Relaxed structures: Fm-3m PbF2(110) on Pnma Sr3GeO(100)

3 cells of PbF2(110) on 1 of Sr3GeO(100), with [1-1-2] along [001]; the film is strained by −1.2% and −1.4% in the plane and +1.5% along its normal. The learned potential PET-MAD placed the film on the substrate, for up to three pairs of terminations. DFT then relaxed up to 6 Å on each side of the interface, with the rest of the substrate held and the rest of the film rigid, and the same atoms of each slab alone.

The interface (54 F, 14 Ge, 14 O, 27 Pb and 42 Sr atoms), relaxed in r2SCAN+rVV10:
151
Lattice="7.1282 0 0 0 10.0686 0 0 0 56" pbc="T T F"
Sr 1.11 0.029 6.646
Sr 6.179 5.039 6.589
Sr 3.781 2.507 7.807
O 4.014 5.009 7.822
Sr 3.358 7.479 7.785
O 3.233 10.053 7.895
Ge 0.01 2.479 8.139
Ge 0.103 7.492 8.111
Sr 5.468 9.826 9.405
Sr 1.79 4.812 9.652
Sr 5.325 5.294 9.819
Sr 1.973 0.207 9.982
Ge 3.589 7.576 11.391
Sr 6.764 2.494 11.456
O 0.009 5.019 11.52
Sr 0.384 7.553 11.522
O 7.096 10.065 11.511
Ge 3.527 2.583 11.577
Sr 5.174 5.329 13.099
Sr 5.174 9.774 13.099
Sr 1.61 0.295 13.441
Sr 1.61 4.74 13.441
Ge 7.101 7.551 14.932
O 3.564 0 15.049
Sr 3.969 2.517 15.004
O 3.564 5.034 15.049
Sr 3.159 7.551 15.094
Ge 0.027 2.517 15.166
Sr 5.518 5.329 16.657
Sr 5.518 9.774 16.657
Sr 1.954 0.295 16.999
Sr 1.954 4.74 16.999
Ge 3.591 7.551 18.49
O 0 0 18.607
Sr 6.723 2.517 18.562
O 0 5.034 18.607
Ge 3.537 2.517 18.725
Sr 0.405 7.551 18.652
Sr 5.174 5.329 20.216
Sr 5.174 9.774 20.216
Sr 1.61 0.295 20.557
Sr 1.61 4.74 20.557
Ge 7.101 7.551 22.049
Sr 3.969 2.517 22.121
O 3.564 0 22.166
O 3.564 5.034 22.166
Sr 3.159 7.551 22.211
Ge 0.027 2.517 22.283
Sr 5.518 5.329 23.774
Sr 5.518 9.774 23.774
Sr 1.954 0.295 24.116
Sr 1.954 4.74 24.116
Sr 6.836 2.551 25.567
Ge 3.661 7.568 25.641
O 0.051 0.075 25.734
Ge 3.605 2.541 25.717
O 0.061 5.04 25.678
Sr 0.379 7.596 25.669
Sr 5.151 0.033 27.25
Sr 5.276 5.089 27.43
Sr 1.816 4.836 27.599
Sr 1.809 0.461 27.858
Ge 0.158 7.723 28.789
O 3.607 5.177 29.116
Sr 3.456 7.562 29.198
O 3.762 10.053 29.203
Ge 7.029 2.86 29.304
Sr 3.57 3.109 30.34
Pb 7.035 5.827 30.535
Sr 5.78 9.951 30.7
F 4.436 8.025 31.391
F 2.222 1.891 32.006
F 2.307 4.606 31.953
Pb 0.118 3.163 32.081
Pb 2.366 9.609 32.081
F 4.482 0.792 32.395
F 4.739 3.633 32.45
Sr 4.154 5.973 32.621
F 0.081 10.045 32.657
F 2.526 7.548 33.389
Pb 3.325 2.61 34.182
F 2.798 0.177 34.309
F 5.577 6.867 34.308
Pb 0.926 6.237 34.509
Pb 5.637 9.542 34.497
F 3.242 5.096 34.707
F 5.399 1.863 34.854
F 0.499 8.422 35.05
F 2.232 2.022 36.502
F 6.953 5.391 36.55
F 2.135 6.939 36.505
F 6.845 0.384 36.561
Pb 6.837 2.819 36.616
Pb 4.501 6.159 36.563
F 4.527 8.783 36.56
Pb 2.098 9.552 36.556
F 4.647 3.728 36.748
F 3.31 0.307 38.665
F 5.712 2.006 38.665
Pb 3.321 2.838 38.668
F 0.934 3.663 38.665
F 3.336 5.362 38.665
Pb 0.946 6.194 38.668
F 5.686 7.019 38.665
F 0.96 8.718 38.665
Pb 5.698 9.55 38.668
F 6.874 0.307 40.779
F 2.148 2.006 40.779
Pb 6.886 2.838 40.782
F 4.498 3.663 40.779
F 6.9 5.362 40.779
Pb 4.51 6.194 40.782
F 2.122 7.019 40.779
F 4.524 8.718 40.779
Pb 2.134 9.55 40.782
F 3.31 0.307 42.893
F 5.712 2.006 42.894
Pb 3.321 2.838 42.896
F 0.934 3.663 42.893
F 3.336 5.362 42.894
Pb 0.946 6.194 42.896
F 5.686 7.019 42.893
F 0.96 8.718 42.894
Pb 5.698 9.55 42.896
F 6.889 0.315 44.981
F 2.138 2 44.989
Pb 6.884 2.84 44.979
F 4.513 3.671 44.981
F 6.89 5.356 44.989
Pb 4.508 6.196 44.979
F 2.137 7.028 44.981
F 4.514 8.712 44.989
Pb 2.132 9.552 44.979
F 3.257 0.275 47.235
F 5.764 2.048 47.234
Pb 3.321 2.843 47.239
F 0.881 3.631 47.235
F 3.388 5.404 47.234
Pb 0.945 6.199 47.239
F 5.633 6.987 47.235
F 1.012 8.76 47.234
Pb 5.697 9.555 47.239
F 6.939 0.351 49.105
F 2.093 1.965 49.106
F 4.563 3.708 49.105
F 6.845 5.321 49.106
F 2.187 7.064 49.105
F 4.469 8.677 49.106
Pb 6.879 2.856 49.167
Pb 4.503 6.212 49.167
Pb 2.127 9.568 49.167

The strained slab of Fm-3m PbF2(110) alone (54 F and 27 Pb atoms), relaxed in r2SCAN+rVV10:
81
Lattice="7.1282 0 0 0 10.0686 0 0 0 30.24" pbc="T T F"
Pb 2.8 0.149 6.763
F 0.467 1.018 6.829
F 2.743 2.63 6.832
Pb 0.422 3.503 6.763
F 5.223 4.377 6.823
F 0.37 5.992 6.824
Pb 5.171 6.862 6.765
F 2.849 7.738 6.835
F 5.125 9.347 6.833
Pb 6.357 0.151 8.684
F 3.916 0.941 8.678
F 6.43 2.719 8.677
Pb 3.984 3.503 8.677
F 1.541 4.301 8.672
F 4.049 6.071 8.675
Pb 1.605 6.866 8.68
F 6.289 7.653 8.678
F 1.673 9.429 8.676
Pb 2.799 0.148 10.931
F 0.42 0.993 10.927
F 2.796 2.664 10.922
Pb 0.422 3.51 10.928
F 5.175 4.348 10.923
F 0.423 6.027 10.926
Pb 5.169 6.862 10.929
F 2.79 7.702 10.931
F 5.179 9.377 10.924
Pb 6.358 0.154 13.007
F 3.971 0.979 13.004
F 6.373 2.678 13.004
Pb 3.982 3.51 13.007
F 1.595 4.335 13.004
F 3.996 6.034 13.004
Pb 1.606 6.866 13.007
F 6.347 7.691 13.004
F 1.62 9.39 13.004
Pb 2.794 0.154 15.121
F 0.407 0.979 15.118
F 2.808 2.678 15.118
Pb 0.418 3.51 15.121
F 5.159 4.335 15.118
F 0.432 6.034 15.118
Pb 5.17 6.866 15.121
F 2.783 7.691 15.118
F 5.184 9.39 15.118
Pb 6.358 0.154 17.235
F 3.971 0.979 17.232
F 6.373 2.678 17.232
Pb 3.982 3.51 17.235
F 1.595 4.335 17.232
F 3.996 6.034 17.232
Pb 1.606 6.866 17.235
F 6.347 7.691 17.232
F 1.62 9.39 17.232
Pb 2.793 0.156 19.318
F 0.421 0.987 19.32
F 2.799 2.672 19.328
Pb 0.417 3.512 19.318
F 5.173 4.343 19.32
F 0.423 6.028 19.328
Pb 5.169 6.868 19.318
F 2.797 7.7 19.32
F 5.175 9.384 19.328
Pb 6.358 0.159 21.578
F 3.918 0.947 21.574
F 6.425 2.72 21.573
Pb 3.982 3.515 21.578
F 1.542 4.303 21.574
F 4.049 6.076 21.573
Pb 1.606 6.871 21.578
F 6.294 7.659 21.574
F 1.673 9.432 21.573
F 0.472 1.024 23.444
F 2.754 2.637 23.445
F 5.224 4.38 23.444
F 0.378 5.993 23.445
F 2.848 7.736 23.444
F 5.13 9.349 23.445
Pb 2.788 0.172 23.505
Pb 0.412 3.528 23.505
Pb 5.164 6.884 23.505

The interface (54 F, 14 Ge, 14 O, 27 Pb and 42 Sr atoms), relaxed in r2SCAN+rVV10:
151
Lattice="7.1282 0 0 0 10.0686 0 0 0 57.6" pbc="T T F"
Sr 1.279 0.061 7.272
Sr 1.278 4.978 7.27
Sr 3.939 2.519 8.348
O 3.374 0.057 8.568
O 3.373 4.974 8.565
Sr 3.493 7.553 8.601
Ge 0.22 7.553 8.691
Ge 0.11 2.516 8.797
Sr 5.58 5.208 10.021
Sr 5.577 9.895 10.022
Sr 2.047 0.258 10.634
Sr 2.046 4.777 10.633
Ge 3.642 7.553 11.985
O 7.118 0.014 12.123
Sr 6.74 2.518 12.114
O 7.119 5.019 12.122
Sr 0.336 7.552 12.096
Ge 3.582 2.519 12.297
Sr 5.174 5.329 13.719
Sr 5.174 9.774 13.719
Sr 1.61 0.295 14.06
Sr 1.61 4.74 14.06
Sr 3.969 2.517 15.624
Ge 7.101 7.551 15.552
O 3.564 0 15.669
O 3.564 5.034 15.669
Sr 3.159 7.551 15.714
Ge 0.027 2.517 15.786
Sr 5.518 5.329 17.277
Sr 5.518 9.774 17.277
Sr 1.954 0.295 17.619
Sr 1.954 4.74 17.619
Ge 3.591 7.551 19.11
O 0 0 19.227
Sr 6.723 2.517 19.182
O 0 5.034 19.227
Ge 3.537 2.517 19.344
Sr 0.405 7.551 19.272
Sr 5.174 5.329 20.835
Sr 5.174 9.774 20.835
Sr 1.61 0.295 21.177
Sr 1.61 4.74 21.177
Sr 3.969 2.517 22.74
Ge 7.101 7.551 22.668
O 3.564 0 22.785
O 3.564 5.034 22.785
Sr 3.159 7.551 22.83
Ge 0.027 2.517 22.902
Sr 5.518 5.329 24.393
Sr 5.518 9.774 24.393
Sr 1.954 0.295 24.735
Sr 1.954 4.74 24.735
Sr 0.34 7.561 26.139
Ge 3.567 7.584 26.165
Ge 3.626 2.533 26.334
Sr 6.827 2.48 26.297
O 0.033 5.073 26.293
O 0.055 10.005 26.317
Sr 5.198 5.421 27.987
Sr 1.708 5.075 28.242
Sr 5.346 9.72 28.216
Sr 1.868 9.835 28.336
Ge 0 2.508 29.412
O 3.605 4.974 29.628
Sr 3.717 2.595 29.672
O 3.661 0.166 29.777
Ge 7.102 7.412 29.752
Sr 3.189 6.553 31.325
Pb 0.591 1.088 31.48
Sr 6.39 4.437 31.936
F 4.433 2.616 31.962
Sr 4.029 0.16 32.114
Pb 0.071 8.187 32.275
F 1.577 5.213 32.461
F 3.045 8.286 32.932
F 4.376 5.245 32.971
F 0.262 3.134 33.555
F 5.686 0.29 33.711
Pb 2.794 3.634 33.75
F 4.461 3.517 35.532
F 2.158 4.99 35.455
Pb 2.218 7.749 35.633
F 2.17 0.056 35.693
Pb 4.726 0.82 35.789
Pb 6.834 4.28 35.791
F 7.059 6.778 35.874
F 4.522 8.511 35.89
F 6.783 1.923 36.115
Pb 1.098 0.894 37.743
F 1.005 3.598 37.711
F 3.282 6.769 37.652
Pb 5.803 7.599 37.721
F 1.119 8.475 37.708
F 5.818 0.025 37.777
F 3.466 1.79 37.841
Pb 3.38 4.279 37.789
F 5.741 5.017 37.822
F 2.231 0.073 39.909
Pb 4.618 0.898 39.912
F 7.008 1.73 39.909
F 4.607 3.429 39.909
Pb 6.994 4.255 39.912
F 2.256 5.087 39.909
F 6.983 6.785 39.909
Pb 2.242 7.611 39.912
F 4.632 8.443 39.909
F 5.795 0.073 42.023
Pb 1.054 0.898 42.026
F 3.444 1.73 42.023
F 1.042 3.429 42.023
Pb 3.43 4.255 42.026
F 5.82 5.087 42.023
F 3.419 6.785 42.023
Pb 5.806 7.611 42.026
F 1.068 8.443 42.023
F 2.231 0.073 44.138
Pb 4.618 0.898 44.141
F 7.008 1.73 44.138
F 4.607 3.429 44.138
Pb 6.994 4.255 44.141
F 2.256 5.087 44.138
F 6.983 6.785 44.138
Pb 2.242 7.611 44.141
F 4.632 8.443 44.138
F 5.81 0.065 46.225
Pb 1.053 0.896 46.223
F 3.435 1.736 46.233
F 1.057 3.421 46.225
Pb 3.429 4.252 46.223
F 5.811 5.092 46.233
F 3.433 6.777 46.225
Pb 5.805 7.609 46.223
F 1.059 8.449 46.233
F 2.178 0.105 48.479
Pb 4.618 0.894 48.483
F 7.061 1.688 48.478
F 4.554 3.461 48.479
Pb 6.994 4.25 48.483
F 2.309 5.044 48.478
F 6.93 6.817 48.479
Pb 2.242 7.606 48.483
F 4.685 8.401 48.478
F 5.86 0.029 50.349
F 1.108 3.385 50.349
F 3.484 6.741 50.349
Pb 1.048 0.88 50.411
F 3.39 1.771 50.35
Pb 3.424 4.237 50.411
F 5.766 5.128 50.35
Pb 5.8 7.593 50.411
F 1.014 8.484 50.35
